Relaxed crystal structures

KScI3 (P63/mmc), relaxed in r2SCAN+rVV10:
{"group": "P6_3/mmc", "cell": {"a": 8.247, "c": 6.443}, "sites": [["K", "2d", "1/3", "2/3", 0.75], ["Sc", "2a", 0, 0, 0], ["I", "6h", 0.1728, 0.3456, 0.25]]}

Sc4NI5 (C2/m), relaxed in r2SCAN+rVV10:
{"group": "C2/m", "cell": {"a": 18.434, "b": 3.757, "c": 8.047, "beta": 102.53}, "sites": [["Sc", "4i", 0.1176, 0, 0.058], ["Sc", "4i", 0.5003, 0, 0.1802], ["N", "2a", 0, 0, 0], ["I", "2c", 0, 0, 0.5], ["I", "4i", 0.3384, 0, 0.1746], ["I", "4i", 0.3385, 0, 0.6669]]}

Sc4BI5 (C2/m), relaxed in r2SCAN+rVV10:
{"group": "C2/m", "cell": {"a": 18.353, "b": 3.858, "c": 8.137, "beta": 102.71}, "sites": [["Sc", "4i", 0.1287, 0, 0.0646], ["Sc", "4i", 0.5002, 0, 0.1891], ["B", "2a", 0, 0, 0], ["I", "2c", 0, 0, 0.5], ["I", "4i", 0.333, 0, 0.1728], ["I", "4i", 0.3353, 0, 0.663]]}

ScHfI6 (P-31m), relaxed in r2SCAN+rVV10:
{"group": "P-31m", "cell": {"a": 7.272, "c": 6.701}, "sites": [["Sc", "1a", 0, 0, 0], ["Hf", "1b", 0, 0, 0.5], ["I", "6k", 0.3221, 0, 0.2542]]}

Sc4CI4Cl (C2/m), relaxed in r2SCAN+rVV10:
{"group": "C2/m", "cell": {"a": 18.533, "b": 3.717, "c": 7.745, "beta": 102.04}, "sites": [["Sc", "4i", 0.1205, 0, 0.0613], ["Sc", "4i", 0.4997, 0, 0.1954], ["C", "2a", 0, 0, 0], ["Cl", "2c", 0, 0, 0.5], ["I", "4i", 0.3372, 0, 0.1816], ["I", "4i", 0.3395, 0, 0.6545]]}

NaScI3 (P-6c2), relaxed in r2SCAN+rVV10:
{"group": "P-6c2", "cell": {"a": 7.554, "c": 6.809}, "sites": [["Na", "2c", "1/3", "2/3", 0], ["Sc", "2a", 0, 0, 0], ["I", "6k", 0.3295, 0.0141, 0.25]]}

Sc3RhC4 (Immm), relaxed in r2SCAN+rVV10:
{"group": "Immm", "cell": {"a": 3.392, "b": 4.456, "c": 12.187}, "sites": [["Sc", "2b", 0, 0.5, 0.5], ["Sc", "4i", 0, 0, 0.3107], ["Rh", "2d", 0.5, 0, 0.5], ["C", "8l", 0, 0.1613, 0.1286]]}

ScHfI6 (R3), relaxed in r2SCAN+rVV10:
{"group": "R3", "cell": {"a": 7.079, "c": 20.573}, "sites": [["Sc", "3a", 0, 0, 0.3333], ["Hf", "3a", 0, 0, 0.6662], ["I", "9b", 0.3419, 0.0049, 0.082], ["I", "9b", 0.6616, 0.0037, 0.9173]]}

ScHfI6 (R-3), relaxed in r2SCAN+rVV10:
{"group": "R-3", "cell": {"a": 12.913, "c": 6.733}, "sites": [["Sc", "3a", 0, 0, 0], ["Hf", "3b", 0, 0, 0.5], ["I", "18f", 0.181, 0.0003, 0.2544]]}
